Relaxed structures: P63/mmc V2AlC(0001) on P63/mcm Y5Ge3(0001)

9 cells of V2AlC(0001) on 1 of Y5Ge3(0001), with [2-1-10] along [11-20]; the film is strained by −1.9% and −1.9% in the plane and +1.1% along its normal. The learned potential PET-MAD placed the film on the substrate, for up to three pairs of terminations. DFT then relaxed up to 6 Å on each side of the interface, with the rest of the substrate held and the rest of the film rigid, and the same atoms of each slab alone.

The interface (18 Al, 18 C, 12 Ge, 36 V and 20 Y atoms), relaxed in r2SCAN+rVV10:
104
Lattice="8.4734 0 0 -4.2367 7.3382 0 0 0 38.4" pbc="T T F"
Y 4.236 2.448 7.015
Y -0.004 4.887 7.015
Ge 6.75 2.98 8.388
Ge 2.515 4.354 8.383
Ge -0.791 7.335 8.377
Y 6.417 0 8.717
Y 1.03 1.784 8.72
Y -3.207 5.556 8.725
Y 4.238 2.44 10.182
Y 0.001 4.893 10.181
Ge 5.138 0 11.786
Ge 1.672 2.89 11.782
Ge -2.566 4.448 11.786
Y 2.053 0 11.91
Y -1.026 1.778 11.908
Y 3.208 5.559 11.908
Y 4.237 2.446 13.429
Y 0 4.892 13.429
Y 6.363 0.001 14.928
Y 1.052 1.846 14.935
Y -3.177 5.515 14.939
Ge 3.343 0.015 14.985
Ge 6.79 2.892 14.977
Ge 2.573 4.451 14.992
Y 4.223 2.459 16.927
Y 0.001 4.905 17.086
Y 2.051 0.03 17.725
Y 7.394 1.82 17.728
Y 3.209 5.551 17.734
Ge 5.269 0.072 18.205
Ge 1.636 2.732 18.203
Ge 5.776 4.565 18.192
V 0.081 1.616 20.286
V 2.826 1.639 20.27
V 5.63 1.615 20.275
V -1.385 4.049 20.264
V 1.413 4.1 20.272
V 4.258 4.054 20.262
V -2.848 6.439 20.304
V -0.029 6.497 20.268
V 2.777 6.582 20.312
C 1.432 0.788 21.408
C 4.229 0.8 21.397
C 7.058 0.84 21.41
C 0.022 3.254 21.402
C 2.816 3.26 21.391
C 5.651 3.257 21.394
C -1.425 5.673 21.411
C 1.394 5.722 21.412
C 4.202 5.69 21.404
V 4.228 2.442 22.548
V -1.414 2.454 22.547
V 5.641 0.002 22.568
V 1.408 2.438 22.566
V -0.009 4.886 22.558
V 2.81 4.882 22.551
V 5.631 4.884 22.567
V -1.417 7.322 22.55
V 4.226 7.335 22.565
Al -0.004 1.621 24.727
Al 2.821 1.621 24.727
Al 5.645 1.621 24.727
Al -1.416 4.067 24.727
Al 1.408 4.067 24.727
Al 4.233 4.067 24.727
Al -2.828 6.513 24.727
Al -0.004 6.513 24.727
Al 2.821 6.513 24.727
V 1.409 2.44 26.89
V 4.234 2.44 26.89
V 7.058 2.44 26.89
V -0.003 4.886 26.89
V 2.822 4.886 26.89
V 5.646 4.886 26.89
V -1.415 7.332 26.89
V 1.409 7.332 26.89
V 4.234 7.332 26.89
C 1.409 0.809 28.043
C 4.233 0.809 28.043
C 7.058 0.809 28.043
C -0.003 3.255 28.043
C 2.821 3.255 28.043
C 5.646 3.255 28.043
C -1.416 5.701 28.043
C 1.409 5.701 28.043
C 4.233 5.701 28.043
V -0.003 1.623 29.183
V 2.822 1.623 29.183
V 5.646 1.623 29.183
V -1.415 4.069 29.183
V 1.41 4.069 29.183
V 4.234 4.069 29.183
V -2.827 6.515 29.183
V -0.003 6.515 29.183
V 2.822 6.515 29.183
Al 1.41 2.44 31.394
Al 4.234 2.44 31.394
Al 7.059 2.44 31.394
Al -0.002 4.886 31.394
Al 2.822 4.886 31.394
Al 5.647 4.886 31.394
Al -1.415 7.332 31.394
Al 1.41 7.332 31.394
Al 4.234 7.332 31.394

The strained slab of P63/mmc V2AlC(0001) alone (18 Al, 18 C and 36 V atoms), relaxed in r2SCAN+rVV10:
72
Lattice="8.4734 0 0 -4.2367 7.3382 0 0 0 25.6" pbc="T T F"
V -0.007 1.633 7.256
V 2.817 1.632 7.256
V 5.642 1.633 7.256
V -1.419 4.078 7.256
V 1.405 4.079 7.256
V 4.23 4.079 7.256
V -2.832 6.525 7.256
V -0.007 6.526 7.256
V 2.818 6.524 7.256
C 1.396 0.823 8.331
C 4.221 0.823 8.331
C 7.045 0.823 8.33
C -0.016 3.269 8.331
C 2.808 3.269 8.331
C 5.633 3.269 8.331
C -1.428 5.715 8.33
C 1.396 5.715 8.331
C 4.221 5.715 8.331
V 2.805 0.01 9.502
V 5.629 0.01 9.502
V 8.454 0.01 9.501
V 1.392 2.456 9.502
V 4.217 2.456 9.502
V 7.041 2.456 9.501
V -0.02 4.902 9.501
V 2.805 4.902 9.502
V 5.629 4.902 9.501
Al -0.013 1.636 11.68
Al 2.811 1.636 11.68
Al 5.636 1.636 11.68
Al -1.426 4.082 11.68
Al 1.399 4.082 11.68
Al 4.223 4.082 11.68
Al -2.838 6.528 11.68
Al -0.013 6.528 11.68
Al 2.811 6.528 11.68
V 2.812 0.008 13.842
V 5.636 0.008 13.842
V 8.461 0.008 13.842
V 1.4 2.454 13.842
V 4.224 2.454 13.842
V 7.049 2.454 13.842
V -0.012 4.9 13.842
V 2.812 4.9 13.842
V 5.636 4.9 13.842
C 1.399 0.824 14.995
C 4.224 0.824 14.995
C 7.048 0.824 14.995
C -0.013 3.27 14.995
C 2.812 3.27 14.995
C 5.636 3.27 14.995
C -1.425 5.716 14.995
C 1.399 5.716 14.995
C 4.224 5.716 14.995
V -0.012 1.637 16.136
V 2.812 1.637 16.136
V 5.637 1.637 16.136
V -1.424 4.083 16.136
V 1.4 4.083 16.136
V 4.224 4.083 16.136
V -2.837 6.529 16.136
V -0.012 6.529 16.136
V 2.812 6.529 16.136
Al 2.813 0.008 18.346
Al 5.637 0.008 18.346
Al 8.461 0.008 18.346
Al 1.4 2.454 18.346
Al 4.225 2.454 18.346
Al 7.049 2.454 18.346
Al -0.012 4.901 18.346
Al 2.813 4.901 18.346
Al 5.637 4.901 18.346

The interface (18 Al, 18 C, 12 Ge, 36 V and 20 Y atoms), relaxed in r2SCAN+rVV10:
104
Lattice="8.4734 0 0 -4.2367 7.3382 0 0 0 38.4" pbc="T T F"
Y 4.237 2.449 6.797
Ge 3.337 0.127 8.261
Ge 6.695 2.821 8.264
Ge 2.681 4.383 8.264
Y 0.992 1.869 8.415
Y -3.112 5.542 8.413
Y 2.125 7.264 8.408
Y -0.001 4.894 9.65
Y 4.236 2.442 9.928
Ge 1.64 2.892 11.419
Ge -2.548 4.474 11.418
Ge 0.914 7.309 11.421
Y -1.029 1.789 11.482
Y 3.2 5.551 11.48
Y -2.173 7.334 11.481
Y 4.237 2.446 13.03
Y 0 4.892 13.03
Y 0.985 1.581 14.449
Ge 2.735 4.488 14.411
Ge 6.804 2.865 14.529
Y 6.332 0.041 14.586
Ge -0.873 7.261 14.877
Y -3.104 5.388 15.127
Y 0.461 4.433 15.87
Y 3.586 2.649 16.74
Y 6.955 2.59 17.538
Y 2.711 6.082 17.83
Y 1.185 0.801 18.006
Y -0.647 5.968 17.976
Ge 5.184 4.757 18.302
Ge 1.121 3.646 18.484
Ge 5.022 1.002 18.556
V 5.196 2.784 20.433
V 3.737 0.306 20.527
V 6.635 0.347 20.456
V -0.388 2.764 20.484
V 2.367 2.756 20.503
V -1.9 5.198 20.51
V 0.973 5.201 20.537
V 3.815 5.198 20.518
V 0.958 0.263 20.621
C 3.795 1.95 21.621
C 6.606 1.962 21.587
C -0.455 4.39 21.629
C 2.375 4.383 21.64
C 0.96 6.857 21.612
C 0.97 1.939 21.656
C 5.192 4.39 21.666
C -1.871 6.816 21.699
C 3.759 6.823 21.668
V -0.478 1.142 22.795
V 2.381 1.142 22.809
V 5.201 1.135 22.772
V -1.865 3.564 22.772
V 0.952 3.578 22.805
V 3.776 3.57 22.784
V -3.294 6.017 22.825
V -0.446 6.018 22.797
V 2.348 6.028 22.79
Al 0.958 0.31 24.964
Al 3.782 0.31 24.964
Al 6.607 0.31 24.964
Al -0.455 2.756 24.964
Al 2.37 2.756 24.964
Al 5.194 2.756 24.964
Al -1.867 5.202 24.964
Al 0.958 5.202 24.964
Al 3.782 5.202 24.964
V -0.454 1.128 27.126
V 2.371 1.128 27.126
V 5.195 1.128 27.126
V -1.866 3.574 27.126
V 0.959 3.574 27.126
V 3.783 3.574 27.126
V -3.278 6.02 27.126
V -0.454 6.02 27.126
V 2.371 6.02 27.126
C 0.958 1.944 28.28
C 3.782 1.944 28.28
C 6.607 1.944 28.28
C -0.454 4.39 28.28
C 2.37 4.39 28.28
C 5.195 4.39 28.28
C -1.867 6.836 28.28
C 0.958 6.836 28.28
C 3.782 6.836 28.28
V 0.959 0.311 29.42
V 3.783 0.311 29.42
V 6.608 0.311 29.42
V -0.453 2.757 29.42
V 2.371 2.757 29.42
V 5.196 2.757 29.42
V -1.866 5.204 29.42
V 0.959 5.204 29.42
V 3.783 5.204 29.42
Al -0.453 1.128 31.63
Al 2.371 1.128 31.63
Al 5.196 1.128 31.63
Al -1.865 3.574 31.63
Al 0.959 3.574 31.63
Al 3.784 3.574 31.63
Al -3.278 6.021 31.63
Al -0.453 6.021 31.63
Al 2.371 6.021 31.63

The interface (18 Al, 18 C, 12 Ge, 36 V and 20 Y atoms), relaxed in r2SCAN+rVV10:
104
Lattice="8.4734 0 0 -4.2367 7.3382 0 0 0 38.4" pbc="T T F"
Y 1.148 1.993 7.156
Y 5.385 5.347 7.154
Y 1.937 7.337 7.159
Ge 3.178 0 7.281
Ge 6.881 2.754 7.285
Ge 2.644 4.581 7.284
Y 4.235 2.445 8.542
Y -0.002 4.892 8.541
Y 2.085 0 10.244
Ge 5.152 0 10.228
Y -1.04 1.806 10.246
Ge 1.665 2.878 10.225
Ge -2.573 4.461 10.227
Y 3.194 5.534 10.244
Y 4.237 2.446 11.835
Y 0 4.892 11.835
Ge 6.792 2.902 13.414
Ge 2.562 4.439 13.406
Ge -0.882 7.332 13.435
Y 1.026 1.778 13.488
Y 5.258 5.564 13.497
Y 2.186 7.336 13.513
Y 4.231 2.471 15.002
Y 0.005 4.869 15.008
Ge 5.123 0.001 16.553
Ge 1.683 2.923 16.617
Ge 5.911 4.421 16.596
Y 2.042 0.011 16.935
Y -1.013 1.776 17
Y 3.223 5.57 17.055
Y 4.254 2.398 18.047
Y -0.039 4.96 18.058
V 5.655 0.002 20.063
V 1.446 2.435 20.068
V 5.663 4.859 20.061
V -4.224 7.334 20.114
V 2.87 0.012 20.214
V 7.037 2.458 20.217
V 2.835 4.853 20.218
V 4.248 2.447 20.39
V 0.026 4.879 20.377
C 0.013 1.627 21.242
C -2.82 6.519 21.237
C 2.831 6.528 21.247
C 2.796 1.622 21.357
C 5.679 1.603 21.359
C 1.448 4.046 21.357
C -1.437 4.071 21.355
C 4.258 4.111 21.359
C 0.018 6.547 21.351
V 1.391 0.813 22.446
V 7.087 0.795 22.444
V 4.249 5.733 22.442
V 4.251 0.804 22.505
V 0.013 3.228 22.475
V 2.817 3.257 22.51
V 5.657 3.275 22.505
V -1.445 5.721 22.467
V 1.44 5.733 22.476
Al -1.403 2.442 24.646
Al 1.422 2.442 24.646
Al 4.246 2.442 24.646
Al -2.815 4.888 24.646
Al 0.01 4.888 24.646
Al 2.834 4.888 24.646
Al -4.227 7.334 24.646
Al -1.403 7.334 24.646
Al 1.422 7.334 24.646
V 1.423 0.815 26.808
V 4.247 0.815 26.808
V 7.072 0.815 26.808
V 0.011 3.261 26.808
V 2.835 3.261 26.808
V 5.66 3.261 26.808
V -1.402 5.707 26.808
V 1.423 5.707 26.808
V 4.247 5.707 26.808
C 0.01 1.63 27.962
C 2.835 1.63 27.962
C 5.659 1.63 27.962
C -1.402 4.076 27.962
C 1.422 4.076 27.962
C 4.247 4.076 27.962
C -2.814 6.522 27.962
C 0.01 6.522 27.962
C 2.834 6.522 27.962
V -1.401 2.444 29.102
V 1.423 2.444 29.102
V 4.248 2.444 29.102
V -2.814 4.89 29.102
V 0.011 4.89 29.102
V 2.835 4.89 29.102
V -4.226 7.336 29.102
V -1.401 7.336 29.102
V 1.423 7.336 29.102
Al 1.423 0.815 31.312
Al 4.248 0.815 31.312
Al 7.072 0.815 31.312
Al 0.011 3.261 31.312
Al 2.836 3.261 31.312
Al 5.66 3.261 31.312
Al -1.401 5.707 31.312
Al 1.423 5.707 31.312
Al 4.248 5.707 31.312
